Relaxed surfaces of LaCrTeO6 (P-31c)

Miller indices refer to the conventional cell with roughly a = 5.2 Å, c = 10.4 Å. A slab's termination, or an adsorbate's site, needn't be the most stable one. Unless it was free, the lattice is the bulk crystal's, which may come from another functional.

A (10-12) slab (8 Cr, 8 La, 48 O and 8 Te atoms), relaxed in r2SCAN+U:
72
Lattice="5.1725 0 0 0 13.7435 0 0 0 28.1466" pbc="T T F"
O 4.121 13.598 7.841
O 1.588 6.844 7.898
O 3.196 10.966 8.039
O 0.714 4.09 8.117
O 1.652 0.555 8.574
Cr 0.085 5.78 8.55
Te 2.682 12.661 8.601
O 4.203 7.571 8.696
La 2.402 3.013 8.867
La 5.108 9.73 9.034
O 3.482 5.174 9.237
O 0.968 11.971 9.167
Te 2.591 6.879 9.486
Cr 0.023 13.706 9.496
O 1.947 8.684 9.935
O 4.549 1.785 9.952
O 1 5.993 10.223
O 3.543 12.769 10.268
O 1.687 2.836 11.155
O 4.317 9.75 11.234
O 0.769 0.163 11.331
O 3.288 7.024 11.301
Te 0.078 1.931 11.723
Cr 2.626 8.823 11.788
O 4.351 3.602 12.089
O 1.643 10.536 12.171
La 5.145 5.897 12.407
O 3.699 1.216 12.638
La 2.562 12.81 12.551
O 0.988 8.13 12.672
Cr 2.667 2.904 12.89
Te 0.049 9.791 12.958
O 1.045 1.893 13.409
O 1.932 4.698 13.36
O 4.502 11.538 13.356
O 3.637 8.836 13.503
O 4.122 5.765 14.644
O 1.541 12.708 14.737
O 3.256 3.063 14.791
O 0.654 9.902 14.787
Te 2.537 4.809 15.189
Cr 5.092 11.697 15.256
O 1.598 6.471 15.475
O 4.06 13.385 15.508
La 0.024 1.791 15.595
La 2.614 8.703 15.74
O 0.943 4.064 15.975
O 3.408 10.999 16.057
Cr 5.133 5.778 16.359
Te 2.508 12.669 16.424
O 1.818 0.694 16.816
O 4.471 7.577 16.846
O 3.441 4.851 16.913
O 0.899 11.765 16.992
O 4.216 1.831 17.878
O 1.587 8.608 17.923
O 0.64 5.917 18.211
O 3.21 12.815 18.194
Cr 2.563 0.895 18.651
Te 5.168 7.721 18.661
O 4.276 9.426 18.91
O 1.618 2.629 18.98
La 2.651 4.87 19.112
La 0.184 11.588 19.279
Te 5.077 1.94 19.546
O 3.556 7.03 19.451
O 0.935 0.302 19.573
Cr 2.501 8.821 19.596
O 1.872 10.511 20.03
O 4.563 3.634 20.108
O 0.999 7.756 20.248
O 3.638 1.003 20.306

A (10-13) slab (16 Cr, 16 La, 96 O and 16 Te atoms), relaxed in r2SCAN+U with the first 56 atoms held:
144
Lattice="10.345 0 0 -2.5863 17.0063 0 0 0 26.2926" pbc="T T F"
La 2.586 9.927 11.075
La 7.759 9.927 11.075
O -1.92 15.758 11.219
O 3.252 15.758 11.219
O 1.592 12.159 11.272
O 6.764 12.159 11.272
Cr 2.586 13.883 11.304
Cr 7.759 13.883 11.304
O 0.926 6.783 11.585
O 6.098 6.783 11.585
O 4.178 2.829 11.913
O 9.35 2.829 11.913
Te 0 12.703 12.219
Te 5.173 12.703 12.219
O -0.666 10.892 12.255
O 4.506 10.892 12.255
O 0.926 14.396 12.275
O 6.098 14.396 12.275
La 0 16.66 12.448
La 5.173 16.66 12.448
O 1.661 1.917 12.62
O 6.833 1.917 12.62
O 3.252 5.422 12.641
O 8.425 5.422 12.641
Te 2.586 3.61 12.677
Te 7.759 3.61 12.677
O -1.592 13.485 12.982
O 3.581 13.485 12.982
O 1.661 9.531 13.31
O 6.833 9.531 13.31
Cr 0 2.43 13.592
Cr 5.173 2.43 13.592
O 0.995 4.155 13.623
O 6.167 4.155 13.623
O 4.506 0.556 13.676
O 9.679 0.556 13.676
La 0 6.387 13.82
La 5.173 6.387 13.82
O -0.995 8.619 14.017
O 4.178 8.619 14.017
Cr 0 10.344 14.049
Cr 5.173 10.344 14.049
O 0.666 12.218 13.965
O 5.839 12.218 13.965
O 3.512 3.243 14.33
O 8.684 3.243 14.33
O -0.995 16.295 14.659
O 4.178 16.295 14.659
O 1.92 7.352 15
O 7.093 7.352 15
Te 2.586 9.164 14.964
Te 7.759 9.164 14.964
O 3.512 10.857 15.02
O 8.684 10.857 15.02
La 2.586 13.12 15.193
La 7.759 13.12 15.193
O 0.816 11.118 7.896
O 5.989 11.118 7.896
O 1.632 16.54 7.851
O 6.804 16.54 7.851
O -0.537 8.04 8.203
O 4.635 8.04 8.203
Cr -0.178 9.81 8.525
Cr 4.994 9.81 8.525
O -0.888 15.575 8.523
O 4.284 15.575 8.523
O 3.324 2.11 8.59
O 8.497 2.11 8.59
La 0.108 13.149 8.57
La 5.281 13.149 8.57
Cr 2.804 0.464 8.667
Cr 7.977 0.464 8.667
O -1.495 10.721 9.079
O 3.678 10.721 9.079
O 1.585 6.393 9.163
O 6.757 6.393 9.163
O 1.013 0.882 9.416
O 6.185 0.882 9.416
Te 2.7 16.168 9.395
Te 7.873 16.168 9.395
O 1.981 14.323 9.462
O 7.153 14.323 9.462
La -0.116 3.175 9.779
La 5.056 3.175 9.779
O 4.244 5.463 9.798
O 9.417 5.463 9.798
Te 0.021 7.163 9.872
Te 5.194 7.163 9.872
O 0.626 9.097 10.048
O 5.798 9.097 10.049
O 1.097 16.96 10.246
O 6.269 16.96 10.246
O -0.919 13.109 10.582
O 4.254 13.109 10.582
Cr 2.566 5.982 10.794
Cr 7.738 5.982 10.794
O 3.582 7.696 10.819
O 8.755 7.696 10.819
O 1.921 4.063 10.911
O 7.094 4.063 10.911
O 0.673 1.913 15.35
O 5.846 1.913 15.35
Te 0.043 0.083 15.441
Te 5.215 0.083 15.441
O 1.589 15.424 15.392
O 6.761 15.424 15.392
O 0.985 9.949 15.72
O 6.157 9.949 15.72
O -0.824 6.059 16.085
O 4.348 6.059 16.085
O 3.603 0.649 16.349
O 8.775 0.649 16.349
La 2.634 2.873 16.52
La 7.807 2.873 16.52
O -0.662 14.008 16.521
O 4.511 14.008 16.522
Cr 0.078 15.925 16.52
Cr 5.251 15.925 16.52
O 3.19 8.725 16.733
O 8.362 8.725 16.733
O 1.698 5.066 16.808
O 6.871 5.066 16.808
Cr 2.605 6.765 16.85
Cr 7.777 6.765 16.85
O -1.539 16.799 17.031
O 3.633 16.799 17.031
O 1.741 12.878 17.375
O 6.914 12.878 17.375
O 4.439 3.761 17.635
O 9.611 3.762 17.635
La -0.035 9.348 17.749
La 5.137 9.348 17.749
Te -0.036 5.54 17.783
Te 5.136 5.54 17.783
O 1.061 7.327 17.812
O 6.234 7.327 17.812
O 0.689 15.587 18.011
O 5.861 15.587 18.011
O -0.539 11.512 18.102
O 4.635 11.512 18.102
Te 0.114 13.3 18.149
Te 5.287 13.3 18.149
O 3.635 6.56 18.481
O 8.808 6.56 18.481

A (10-10) slab (8 Cr, 8 La, 48 O and 8 Te atoms), relaxed in r2SCAN+U:
72
Lattice="5.1725 0 0 0 10.422 0 0 0 35.0513" pbc="T T F"
O 3.569 1.589 8.021
O 1.604 3.622 8.021
Cr 0 2.605 8.092
O 0.981 1.463 9.184
O 4.192 3.748 9.184
Te 2.586 2.605 9.294
O 3.274 1.544 10.765
O 1.899 3.667 10.765
O 3.314 6.66 10.902
O 1.858 8.973 10.902
La 5.098 5.223 10.978
La 0.075 10.41 10.978
Te 2.586 7.816 12.199
Cr 2.586 2.605 12.289
O 0.986 6.734 12.435
O 4.187 8.899 12.435
O 0.935 1.526 12.509
O 4.238 3.685 12.509
O 3.596 1.516 13.628
O 1.576 3.695 13.628
O 3.497 6.764 13.604
O 1.676 8.869 13.604
Te 0 2.605 13.824
Cr 0 7.816 13.789
O 0.676 1.523 15.253
O 4.497 3.688 15.253
La 2.591 5.255 15.264
O 0.648 6.726 15.33
O 4.524 8.907 15.33
La 2.582 10.378 15.264
Cr 0 2.605 16.787
Te 0 7.816 16.788
O 3.574 6.741 16.927
O 1.599 8.892 16.927
O 3.509 1.522 16.961
O 1.663 3.689 16.961
O 0.988 1.53 18.124
O 4.185 3.681 18.124
O 0.923 6.733 18.091
O 4.249 8.9 18.091
Te 2.586 2.605 18.263
Cr 2.586 7.816 18.265
O 3.235 1.515 19.721
O 1.938 3.696 19.721
La 0.004 0.044 19.787
La 5.168 5.167 19.787
O 3.262 6.734 19.798
O 1.911 8.899 19.798
Te 2.586 7.816 21.227
Cr 2.586 2.605 21.262
O 0.911 1.553 21.447
O 4.262 3.658 21.447
O 1.01 6.727 21.423
O 4.163 8.906 21.423
O 3.521 6.737 22.543
O 1.651 8.896 22.543
O 3.572 1.523 22.616
O 1.6 3.688 22.616
Cr 0 7.816 22.763
Te 0 2.605 22.852
La 2.511 0.012 24.073
O 0.728 1.449 24.149
O 4.444 3.762 24.149
La 2.661 5.199 24.073
O 0.687 6.755 24.286
O 4.485 8.878 24.286
Te 0 7.816 25.757
O 3.567 6.674 25.867
O 1.605 8.959 25.867
O 0.983 6.8 27.03
Cr 2.586 7.816 26.959
O 4.19 8.833 27.03

A (2-1-12) slab (12 Cr, 12 La, 72 O and 12 Te atoms, net moment 4 μB), relaxed in r2SCAN+U:
108
Lattice="8.9591 0 0 0 11.635 0 0 0 31.6952" pbc="T T F"
O 0.011 0.023 7.81
Te 1.648 0.798 8.683
Cr 7.759 0.622 9.026
O 0.212 1.641 9.732
O 1.756 10.887 9.778
O 6.281 4.837 9.924
O 2.825 4.856 9.951
O 6.291 1.409 10.114
O 2.933 1.56 10.061
O 7.447 7.349 10.071
O 7.382 10.764 10.051
O 4.566 10.738 10.245
O 0.129 4.912 10.333
O 1.714 7.194 10.308
La 4.716 3.231 10.373
La 0.164 8.851 10.414
Cr 1.751 5.579 10.909
Te 7.476 5.757 11.059
Te 5.988 11.46 11.238
Cr 3.045 11.558 11.16
O 4.569 0.745 12.214
La 8.942 2.389 12.193
O 7.326 4.141 12.233
O 2.782 9.881 12.239
O 1.682 4.078 12.271
O 6.055 6.355 12.317
O 8.78 6.592 12.253
O 6.105 9.882 12.341
O 2.779 6.265 12.436
O 1.631 0.512 12.522
O 7.293 0.505 12.508
O 4.429 3.962 12.524
La 4.458 8.102 12.532
O 0.041 9.757 12.582
Cr 5.969 4.758 13.495
Te 2.966 4.685 13.563
Te 1.524 10.531 13.559
Cr 7.484 10.493 13.625
O 2.867 3.025 14.528
O 6.127 3.041 14.493
O 4.403 5.504 14.542
La 0.004 7.05 14.535
O 1.707 8.842 14.499
O 7.279 8.798 14.626
La 4.539 1.22 14.652
O 8.911 2.892 14.688
O 0.082 11.194 14.655
O 1.656 5.257 14.833
O 4.54 8.711 14.806
O 2.856 11.09 14.831
O 7.324 5.267 14.861
O 6.151 11.042 14.993
Cr 1.468 3.532 15.824
Te 7.46 3.566 15.761
Cr 3.011 9.39 15.871
Te 5.978 9.356 15.934
O 7.288 1.88 16.702
O 6.115 7.655 16.834
O 1.624 1.832 16.865
O 8.899 4.211 16.889
O 2.824 7.665 16.862
La 8.9 0.067 17.043
O 4.398 1.728 17.04
O 4.528 10.03 17.007
O 6.159 4.125 17.069
O 2.772 4.08 17.196
La 4.476 5.872 17.16
O 0.076 7.418 17.153
O 1.612 9.897 17.167
O 7.312 9.881 17.202
Te 2.955 2.391 18.136
Cr 5.955 2.429 18.07
Te 1.513 8.237 18.132
Cr 7.469 8.164 18.2
O 4.438 3.165 19.113
O 2.849 0.775 19.173
O 6.146 0.782 19.187
La 0.021 4.82 19.163
O 0.051 8.96 19.171
O 1.701 6.657 19.26
O 7.333 3.04 19.354
O 4.659 6.33 19.442
O 7.384 6.567 19.378
O 2.797 8.844 19.424
O 8.87 0.542 19.481
O 1.697 3.041 19.456
O 6.113 8.781 19.462
La 4.497 10.534 19.502
Cr 1.435 1.364 20.536
Te 7.451 1.462 20.457
Te 5.963 7.165 20.636
Cr 2.728 7.343 20.786
La 4.315 4.071 21.281
La 8.722 9.691 21.322
O 2.765 5.728 21.387
O 4.35 8.01 21.363
O 8.872 2.184 21.451
O 6.056 2.158 21.644
O 5.991 5.573 21.624
O 1.547 11.362 21.634
O 7.147 11.514 21.581
O 1.655 8.066 21.745
O 7.158 8.085 21.772
O 2.724 2.035 21.917
O 4.267 11.281 21.963
Cr 5.68 0.665 22.67
Te 2.831 0.489 23.012
O 4.469 1.264 23.885
